Relaxed surfaces of TaWB2 (C2/m)

Miller indices refer to the conventional cell with roughly a = 8.5 Å, b = 3.2 Å, c = 6.2 Å, beta = 90.1°. A slab's termination, or an adsorbate's site, needn't be the most stable one. Unless it was free, the lattice is the bulk crystal's, which may come from another functional.

A (112) slab (16 B, 8 Ta and 8 W atoms), relaxed in RPBE:
32
Lattice="4.6123 0 0 2.2913 8.7558 0 0 0 22.301" pbc="T T F"
B 1.122 0.255 7.487
B 2.269 4.691 7.528
Ta 2.288 2.357 7.736
B 4.64 1.671 7.842
B 5.731 6.04 7.776
W 3.389 6.678 7.813
Ta 5.722 8.407 8.06
W 4.583 4.053 8.158
B 1.099 2.637 9.721
B 2.248 6.995 9.697
Ta 1.181 0.277 9.869
W 2.314 4.63 9.878
W 3.432 1.991 10.235
Ta 4.58 6.351 10.25
B 4.679 3.987 10.429
B 5.823 8.386 10.412
B 4.539 0.529 11.872
B 5.687 4.886 11.889
W 1.174 2.525 12.066
Ta 2.318 6.921 12.051
Ta 3.425 4.239 12.431
W 4.584 8.642 12.423
B 3.507 1.88 12.58
B 4.65 6.277 12.604
W 4.635 0.464 14.143
Ta 5.788 4.865 14.241
B 4.578 2.845 14.459
W 3.508 6.594 14.488
B 5.779 7.232 14.525
Ta 2.319 2.159 14.565
B 3.485 4.261 14.814
B 4.629 8.581 14.773

A (112) slab with N added as an adsorbate (32 B, 1 N, 16 Ta and 16 W atoms), relaxed in RPBE with the first 32 atoms held:
65
Lattice="-2.3209 8.7558 0 -9.2245 0 0 0 0 22.301" pbc="T T F"
B -8.103 0.255 6.237
B -3.491 0.255 6.237
B -6.956 4.691 6.278
B -2.343 4.691 6.278
Ta -6.937 2.357 6.486
Ta -2.325 2.357 6.486
B -8.106 6.04 6.526
B -3.494 6.04 6.526
B -9.197 1.671 6.592
B -4.584 1.671 6.592
W -10.447 6.678 6.563
W -5.835 6.678 6.563
Ta -8.115 8.407 6.81
Ta -3.503 8.407 6.81
W -9.254 4.053 6.908
W -4.641 4.053 6.908
B -6.977 6.995 8.447
B -2.365 6.995 8.447
B -8.125 2.637 8.471
B -3.513 2.637 8.471
Ta -8.043 0.277 8.619
Ta -3.431 0.277 8.619
W -6.911 4.63 8.628
W -2.299 4.63 8.628
W -5.792 1.991 8.985
W -1.18 1.991 8.985
Ta -9.257 6.351 9
Ta -4.645 6.351 9
B -9.157 3.987 9.179
B -4.545 3.987 9.179
B -8.014 8.386 9.162
B -3.402 8.386 9.162
B -9.297 0.535 10.634
B -4.682 0.521 10.613
B -8.155 4.879 10.637
B -3.544 4.884 10.643
W -8.056 2.525 10.829
W -3.425 2.523 10.808
Ta -6.913 6.911 10.787
Ta -2.295 6.926 10.797
Ta -5.793 4.238 11.199
Ta -1.196 4.24 11.181
W -9.239 8.654 11.159
W -4.647 8.663 11.175
B -5.712 1.884 11.328
B -9.187 6.271 11.348
B -4.586 6.301 11.341
B -1.102 1.898 11.383
W -4.594 0.382 12.903
W -9.186 0.469 12.911
Ta -8.061 4.846 12.99
Ta -3.443 4.927 12.999
B -9.295 2.808 13.139
W -10.345 6.582 13.228
W -5.719 6.66 13.228
B -8.101 7.204 13.22
Ta -6.776 2.196 13.335
B -3.436 7.259 13.263
Ta -2.416 2.197 13.379
B -9.274 8.553 13.472
B -4.526 8.597 13.501
B -10.335 4.243 13.555
B -5.796 4.436 13.658
B -4.607 3.241 13.982
N -4.582 1.867 14.23

A (112) slab with N added as an adsorbate (32 B, 1 N, 16 Ta and 16 W atoms), relaxed in RPBE with the first 32 atoms held:
65
Lattice="-2.3209 8.7558 0 -9.2245 0 0 0 0 22.301" pbc="T T F"
B -8.103 0.255 6.237
B -3.491 0.255 6.237
B -6.956 4.691 6.278
B -2.343 4.691 6.278
Ta -6.937 2.357 6.486
Ta -2.325 2.357 6.486
B -8.106 6.04 6.526
B -3.494 6.04 6.526
B -9.197 1.671 6.592
B -4.584 1.671 6.592
W -10.447 6.678 6.563
W -5.835 6.678 6.563
Ta -8.115 8.407 6.81
Ta -3.503 8.407 6.81
W -9.254 4.053 6.908
W -4.641 4.053 6.908
B -6.977 6.995 8.447
B -2.365 6.995 8.447
B -8.125 2.637 8.471
B -3.513 2.637 8.471
Ta -8.043 0.277 8.619
Ta -3.431 0.277 8.619
W -6.911 4.63 8.628
W -2.299 4.63 8.628
W -5.792 1.991 8.985
W -1.18 1.991 8.985
Ta -9.257 6.351 9
Ta -4.645 6.351 9
B -9.157 3.987 9.179
B -4.545 3.987 9.179
B -8.014 8.386 9.162
B -3.402 8.386 9.162
B -9.317 0.538 10.611
B -4.691 0.528 10.619
B -8.148 4.882 10.639
B -3.53 4.89 10.634
W -8.058 2.511 10.832
W -3.441 2.531 10.81
Ta -6.901 6.912 10.802
Ta -2.283 6.933 10.81
W -4.643 8.644 11.149
Ta -5.802 4.234 11.185
Ta -1.178 4.258 11.186
W -9.242 8.644 11.156
B -1.128 1.901 11.312
B -5.699 1.882 11.368
B -9.178 6.295 11.369
B -4.557 6.275 11.353
W -4.525 0.437 12.883
W -9.298 0.48 12.891
Ta -8.044 4.835 12.989
Ta -3.428 4.857 12.977
B -4.688 2.815 13.107
B -9.297 2.867 13.154
W -5.699 6.55 13.236
B -3.492 7.219 13.185
Ta -2.309 2.169 13.307
W -10.272 6.692 13.279
B -7.922 7.141 13.258
Ta -6.935 2.061 13.37
B -4.601 8.573 13.503
B -5.758 4.222 13.554
B -1.144 4.305 13.558
B -8.835 8.524 13.702
N -7.824 0.039 14.26

A (112) slab with N added as an adsorbate (32 B, 1 N, 16 Ta and 16 W atoms), relaxed in RPBE with the first 32 atoms held:
65
Lattice="-2.3209 8.7558 0 -9.2245 0 0 0 0 22.301" pbc="T T F"
B -8.103 0.255 6.237
B -3.491 0.255 6.237
B -6.956 4.691 6.278
B -2.343 4.691 6.278
Ta -6.937 2.357 6.486
Ta -2.325 2.357 6.486
B -8.106 6.04 6.526
B -3.494 6.04 6.526
B -9.197 1.671 6.592
B -4.584 1.671 6.592
W -10.447 6.678 6.563
W -5.835 6.678 6.563
Ta -8.115 8.407 6.81
Ta -3.503 8.407 6.81
W -9.254 4.053 6.908
W -4.641 4.053 6.908
B -6.977 6.995 8.447
B -2.365 6.995 8.447
B -8.125 2.637 8.471
B -3.513 2.637 8.471
Ta -8.043 0.277 8.619
Ta -3.431 0.277 8.619
W -6.911 4.63 8.628
W -2.299 4.63 8.628
W -5.792 1.991 8.985
W -1.18 1.991 8.985
Ta -9.257 6.351 9
Ta -4.645 6.351 9
B -9.157 3.987 9.179
B -4.545 3.987 9.179
B -8.014 8.386 9.162
B -3.402 8.386 9.162
B -9.299 0.523 10.625
B -4.697 0.519 10.607
B -8.153 4.886 10.647
B -3.541 4.888 10.622
W -8.044 2.525 10.832
W -3.452 2.516 10.823
Ta -6.911 6.915 10.792
Ta -2.293 6.918 10.799
Ta -5.804 4.24 11.197
Ta -1.19 4.246 11.167
W -9.251 8.64 11.18
W -4.635 8.637 11.169
B -4.579 6.272 11.347
B -5.699 1.88 11.36
B -1.072 1.89 11.376
B -9.188 6.274 11.358
W -9.193 0.406 12.89
W -4.591 0.419 12.868
B -9.363 2.79 12.925
B -4.64 2.786 12.982
Ta -8.05 4.825 13.048
Ta -3.441 4.852 12.979
W -10.351 6.557 13.238
W -5.696 6.627 13.22
B -8.09 7.189 13.2
Ta -2.327 2.137 13.328
B -3.438 7.209 13.332
Ta -6.902 2.135 13.397
B -1.172 4.233 13.529
B -9.213 8.541 13.525
B -4.572 8.57 13.543
B -5.698 4.264 13.695
N -6.882 3.833 14.49

A (112) slab (32 B, 16 Ta and 16 W atoms), relaxed in RPBE with the first 32 atoms held:
64
Lattice="-2.3209 8.7558 0 -9.2245 0 0 0 0 22.301" pbc="T T F"
B -8.103 0.255 6.237
B -3.491 0.255 6.237
B -6.956 4.691 6.278
B -2.343 4.691 6.278
Ta -6.937 2.357 6.486
Ta -2.325 2.357 6.486
B -8.106 6.04 6.526
B -3.494 6.04 6.526
B -9.197 1.671 6.592
B -4.584 1.671 6.592
W -10.447 6.678 6.563
W -5.835 6.678 6.563
Ta -8.115 8.407 6.81
Ta -3.503 8.407 6.81
W -9.254 4.053 6.908
W -4.641 4.053 6.908
B -6.977 6.995 8.447
B -2.365 6.995 8.447
B -8.125 2.637 8.471
B -3.513 2.637 8.471
Ta -8.043 0.277 8.619
Ta -3.431 0.277 8.619
W -6.911 4.63 8.628
W -2.299 4.63 8.628
W -5.792 1.991 8.985
W -1.18 1.991 8.985
Ta -9.257 6.351 9
Ta -4.645 6.351 9
B -9.157 3.987 9.179
B -4.545 3.987 9.179
B -8.014 8.386 9.162
B -3.402 8.386 9.162
B -9.298 0.53 10.624
B -4.686 0.53 10.624
B -8.151 4.886 10.639
B -3.539 4.885 10.639
W -8.05 2.526 10.817
W -3.438 2.526 10.817
Ta -6.908 6.92 10.803
Ta -2.296 6.92 10.803
Ta -5.799 4.241 11.182
Ta -1.187 4.241 11.183
W -9.252 8.642 11.171
W -4.64 8.643 11.171
B -5.717 1.881 11.333
B -1.105 1.881 11.334
B -9.187 6.278 11.355
B -4.575 6.279 11.355
W -9.202 0.464 12.896
W -4.59 0.464 12.895
Ta -8.05 4.866 12.991
Ta -3.438 4.867 12.991
B -9.259 2.847 13.213
B -4.646 2.847 13.215
W -10.33 6.597 13.239
W -5.717 6.596 13.239
Ta -6.905 2.161 13.317
Ta -2.294 2.161 13.318
B -8.06 7.234 13.276
B -3.448 7.235 13.277
B -9.209 8.583 13.523
B -4.598 8.584 13.523
B -10.351 4.263 13.566
B -5.739 4.263 13.566

A (11-2) slab (16 B, 8 Ta and 8 W atoms), relaxed in RPBE:
32
Lattice="4.6123 0 0 -2.3034 8.7526 0 0 0 22.3092" pbc="T T F"
B -0.022 0.652 7.493
B -1.179 5.139 7.513
Ta -0.027 3.045 7.685
B 1.174 8.03 7.754
B 2.328 3.737 7.908
W -1.187 7.417 7.854
Ta 2.284 1.287 8.106
W 1.123 5.731 8.148
B 3.428 2.727 9.688
B 2.238 7.142 9.709
W 0.017 0.72 9.879
Ta -1.124 5.111 9.864
Ta 1.144 3.362 10.25
W -0.023 7.772 10.263
B 2.401 1.354 10.444
B 1.221 5.763 10.423
B 3.383 0.488 11.865
B 2.26 4.832 11.886
W 3.504 2.822 12.046
Ta 2.337 7.232 12.06
W 1.155 1.122 12.43
Ta -0.007 5.484 12.445
B 1.243 3.453 12.6
B 0.054 7.867 12.622
Ta 3.5 0.556 14.203
W 2.359 4.863 14.161
B 1.153 6.857 14.402
W 0.055 3.177 14.455
B 2.307 2.565 14.555
Ta -1.104 7.55 14.624
B 1.195 1.19 14.816
B 0.048 5.456 14.796

A (11-2) slab with N added as an adsorbate (32 B, 1 N, 16 Ta and 16 W atoms), relaxed in RPBE with the first 32 atoms held:
65
Lattice="2.3089 8.7526 0 -9.2245 0 0 0 0 22.3092" pbc="T T F"
B -4.635 0.652 6.243
B -0.022 0.652 6.243
B -5.791 5.139 6.263
B -1.179 5.139 6.263
Ta -4.639 3.045 6.435
Ta -0.027 3.045 6.435
B -3.438 8.03 6.504
B 1.174 8.03 6.504
W -5.799 7.417 6.604
W -1.187 7.417 6.604
B -6.897 3.737 6.658
B -2.285 3.737 6.658
Ta -6.94 1.287 6.856
Ta -2.328 1.287 6.856
W -3.49 5.731 6.898
W 1.123 5.731 6.898
B -5.797 2.727 8.438
B -1.185 2.727 8.438
B -6.986 7.142 8.459
B -2.374 7.142 8.459
W -4.595 0.72 8.629
W 0.017 0.72 8.629
Ta -5.736 5.111 8.614
Ta -1.124 5.111 8.614
Ta -8.08 3.362 9
Ta -3.468 3.362 9
W -4.635 7.772 9.013
W -0.023 7.772 9.013
B -6.823 1.354 9.194
B -2.211 1.354 9.194
B -3.392 5.763 9.173
B 1.221 5.763 9.173
B -5.84 0.475 10.626
B -1.23 0.489 10.611
B -6.969 4.833 10.65
B -2.355 4.833 10.638
W -5.716 2.806 10.786
W -1.106 2.819 10.786
Ta -6.881 7.232 10.804
Ta -2.278 7.228 10.816
W -8.063 1.103 11.17
W -3.457 1.11 11.165
Ta -4.626 5.477 11.192
Ta -0.004 5.485 11.208
B -7.99 3.432 11.335
B -3.36 3.452 11.346
B -4.558 7.847 11.404
B 0.056 7.872 11.359
W -6.868 4.802 12.93
W -2.264 4.883 12.918
Ta -5.713 0.526 12.98
Ta -1.118 0.595 12.981
B -2.327 2.587 13.236
W 0.063 3.116 13.193
W -4.568 3.177 13.192
B -3.464 6.877 13.174
B -6.904 2.523 13.277
Ta -5.808 7.505 13.42
Ta -0.978 7.507 13.378
B -7.98 1.171 13.533
B -3.459 1.218 13.508
B -4.527 5.469 13.549
B -0.03 5.295 13.611
B 1.231 6.462 13.869
N 1.239 7.802 14.282

A (11-2) slab with N added as an adsorbate (32 B, 1 N, 16 Ta and 16 W atoms), relaxed in RPBE with the first 32 atoms held:
65
Lattice="2.3089 8.7526 0 -9.2245 0 0 0 0 22.3092" pbc="T T F"
B -4.635 0.652 6.243
B -0.022 0.652 6.243
B -5.791 5.139 6.263
B -1.179 5.139 6.263
Ta -4.639 3.045 6.435
Ta -0.027 3.045 6.435
B -3.438 8.03 6.504
B 1.174 8.03 6.504
W -5.799 7.417 6.604
W -1.187 7.417 6.604
B -6.897 3.737 6.658
B -2.285 3.737 6.658
Ta -6.94 1.287 6.856
Ta -2.328 1.287 6.856
W -3.49 5.731 6.898
W 1.123 5.731 6.898
B -5.797 2.727 8.438
B -1.185 2.727 8.438
B -6.986 7.142 8.459
B -2.374 7.142 8.459
W -4.595 0.72 8.629
W 0.017 0.72 8.629
Ta -5.736 5.111 8.614
Ta -1.124 5.111 8.614
Ta -8.08 3.362 9
Ta -3.468 3.362 9
W -4.635 7.772 9.013
W -0.023 7.772 9.013
B -6.823 1.354 9.194
B -2.211 1.354 9.194
B -3.392 5.763 9.173
B 1.221 5.763 9.173
B -5.841 0.491 10.607
B -1.232 0.484 10.636
B -6.964 4.829 10.634
B -2.355 4.836 10.63
W -5.718 2.827 10.79
W -1.101 2.81 10.786
Ta -6.882 7.236 10.802
Ta -2.276 7.24 10.799
W -8.06 1.124 11.171
W -3.452 1.108 11.211
Ta -4.611 5.48 11.193
Ta -0.013 5.483 11.185
B -7.987 3.456 11.338
B -3.345 3.432 11.38
B -4.562 7.864 11.351
B 0.089 7.86 11.451
Ta -5.781 0.569 12.937
W -6.869 4.851 12.903
W -2.252 4.917 12.901
B -2.334 2.662 13.02
B 1.138 6.837 12.971
Ta -1.13 0.589 13.054
W -4.599 3.186 13.213
W 0.065 3.179 13.192
B -3.459 6.858 13.223
Ta -5.722 7.554 13.346
B -6.928 2.573 13.383
Ta -1.103 7.545 13.447
B 0.022 5.451 13.516
B -8.046 1.198 13.566
B -4.568 5.456 13.553
B -3.409 1.337 13.764
N -2.649 0.312 14.497

A (11-2) slab (32 B, 16 Ta and 16 W atoms), relaxed in RPBE with the first 32 atoms held:
64
Lattice="2.3089 8.7526 0 -9.2245 0 0 0 0 22.3092" pbc="T T F"
B -4.635 0.652 6.243
B -0.022 0.652 6.243
B -5.791 5.139 6.263
B -1.179 5.139 6.263
Ta -4.639 3.045 6.435
Ta -0.027 3.045 6.435
B -3.438 8.03 6.504
B 1.174 8.03 6.504
W -5.799 7.417 6.604
W -1.187 7.417 6.604
B -6.897 3.737 6.658
B -2.285 3.737 6.658
Ta -6.94 1.287 6.856
Ta -2.328 1.287 6.856
W -3.49 5.731 6.898
W 1.123 5.731 6.898
B -5.797 2.727 8.438
B -1.185 2.727 8.438
B -6.986 7.142 8.459
B -2.374 7.142 8.459
W -4.595 0.72 8.629
W 0.017 0.72 8.629
Ta -5.736 5.111 8.614
Ta -1.124 5.111 8.614
Ta -8.08 3.362 9
Ta -3.468 3.362 9
W -4.635 7.772 9.013
W -0.023 7.772 9.013
B -6.823 1.354 9.194
B -2.211 1.354 9.194
B -3.392 5.763 9.173
B 1.221 5.763 9.173
B -5.841 0.487 10.615
B -1.229 0.487 10.615
B -6.965 4.832 10.637
B -2.353 4.832 10.637
W -5.721 2.822 10.795
W -1.109 2.822 10.795
Ta -6.889 7.232 10.811
Ta -2.276 7.232 10.811
W -8.07 1.123 11.181
W -3.457 1.122 11.181
Ta -4.62 5.482 11.194
Ta -0.008 5.482 11.194
B -7.982 3.452 11.352
B -3.37 3.452 11.352
B -4.559 7.867 11.372
B 0.053 7.867 11.372
W -6.866 4.864 12.913
W -2.254 4.864 12.913
Ta -5.725 0.555 12.953
Ta -1.113 0.555 12.953
W -4.558 3.176 13.205
W 0.054 3.176 13.205
B -3.459 6.856 13.156
B 1.153 6.856 13.155
B -6.919 2.564 13.305
B -2.307 2.564 13.306
Ta -5.718 7.548 13.374
Ta -1.105 7.548 13.374
B -4.564 5.454 13.546
B 0.049 5.454 13.546
B -8.03 1.189 13.568
B -3.418 1.189 13.568

A (100) slab (8 B, 4 Ta and 4 W atoms), relaxed in RPBE:
16
Lattice="3.2552 0 0 0 6.2872 0 0 0 22.4951" pbc="T T F"
B 0 0.844 7.677
B 0 3.879 7.726
Ta 1.628 5.495 8.106
W 1.628 2.359 8.201
Ta 0 0.799 10.004
W 0 3.932 10.023
B 1.628 2.379 10.666
B 1.628 5.489 10.656
B 1.628 0.799 11.839
B 1.628 3.909 11.829
W 0 2.355 12.472
Ta 0 5.489 12.491
W 1.628 3.928 14.294
Ta 1.628 0.792 14.389
B 0 2.408 14.769
B 0 5.443 14.818

A (100) slab with N added as an adsorbate (16 B, 1 N, 8 Ta and 8 W atoms), relaxed in RPBE with the first 16 atoms held:
33
Lattice="-6.5103 0 0 -3.2552 -6.2872 0 0 0 22.4951" pbc="T T F"
B -6.51 -5.443 6.427
B -3.255 -5.443 6.427
B -6.51 -2.408 6.476
B -3.255 -2.408 6.476
Ta -4.883 -0.792 6.856
Ta -1.628 -0.792 6.856
W -8.138 -3.928 6.951
W -4.883 -3.928 6.951
Ta -6.51 -5.489 8.754
Ta -3.255 -5.489 8.754
W -6.51 -2.355 8.773
W -3.255 -2.355 8.773
B -8.138 -3.909 9.416
B -4.883 -3.909 9.416
B -4.883 -0.799 9.406
B -1.628 -0.799 9.406
B -8.138 -5.492 10.564
B -4.883 -5.493 10.564
B -4.883 -2.379 10.573
B -1.628 -2.369 10.55
W -6.514 -3.931 11.198
W -3.251 -3.931 11.198
Ta -6.507 -0.8 11.278
Ta -3.258 -0.8 11.278
W -1.628 -2.447 12.991
Ta -4.883 -5.398 13.073
W -4.883 -2.333 13.097
Ta -8.138 -5.512 13.178
B -6.507 -3.866 13.507
B -3.259 -3.866 13.507
B -6.694 -0.83 13.78
B -3.071 -0.83 13.78
N -1.628 -0.877 14.386

A (100) slab with N added as an adsorbate (16 B, 1 N, 8 Ta and 8 W atoms), relaxed in RPBE with the first 16 atoms held:
33
Lattice="-6.5103 0 0 -3.2552 -6.2872 0 0 0 22.4951" pbc="T T F"
B -6.51 -5.443 6.427
B -3.255 -5.443 6.427
B -6.51 -2.408 6.476
B -3.255 -2.408 6.476
Ta -4.883 -0.792 6.856
Ta -1.628 -0.792 6.856
W -8.138 -3.928 6.951
W -4.883 -3.928 6.951
Ta -6.51 -5.489 8.754
Ta -3.255 -5.489 8.754
W -6.51 -2.355 8.773
W -3.255 -2.355 8.773
B -8.138 -3.909 9.416
B -4.883 -3.909 9.416
B -4.883 -0.799 9.406
B -1.628 -0.799 9.406
B -8.136 -5.483 10.569
B -4.885 -5.483 10.569
B -4.891 -2.372 10.576
B -1.619 -2.372 10.576
W -6.51 -3.945 11.213
W -3.255 -3.923 11.244
Ta -6.51 -0.771 11.223
Ta -3.255 -0.801 11.264
W -5.007 -2.359 13.043
W -1.503 -2.359 13.043
Ta -8.146 -5.488 13.146
Ta -4.874 -5.488 13.146
B -6.51 -3.918 13.533
B -6.51 -0.812 13.572
B -3.255 -3.768 13.685
B -3.255 -0.969 13.698
N -3.255 -2.366 14.321

A (100) slab with N added as an adsorbate (16 B, 1 N, 8 Ta and 8 W atoms), relaxed in RPBE with the first 16 atoms held:
33
Lattice="-6.5103 0 0 -3.2552 -6.2872 0 0 0 22.4951" pbc="T T F"
B -6.51 -5.443 6.427
B -3.255 -5.443 6.427
B -6.51 -2.408 6.476
B -3.255 -2.408 6.476
Ta -4.883 -0.792 6.856
Ta -1.628 -0.792 6.856
W -8.138 -3.928 6.951
W -4.883 -3.928 6.951
Ta -6.51 -5.489 8.754
Ta -3.255 -5.489 8.754
W -6.51 -2.355 8.773
W -3.255 -2.355 8.773
B -8.138 -3.909 9.416
B -4.883 -3.909 9.416
B -4.883 -0.799 9.406
B -1.628 -0.799 9.406
B -8.131 -5.485 10.567
B -4.89 -5.485 10.567
B -4.882 -2.376 10.567
B -1.629 -2.376 10.567
W -6.51 -3.896 11.209
W -3.255 -3.922 11.248
Ta -3.255 -0.817 11.225
Ta -6.51 -0.8 11.272
Ta -8.045 -5.485 13.105
Ta -4.975 -5.485 13.105
W -4.877 -2.353 13.083
W -1.634 -2.353 13.083
B -6.51 -3.831 13.535
B -3.255 -4.028 13.648
B -3.255 -0.862 13.573
B -6.51 -0.639 13.692
N -3.255 -5.478 14.351
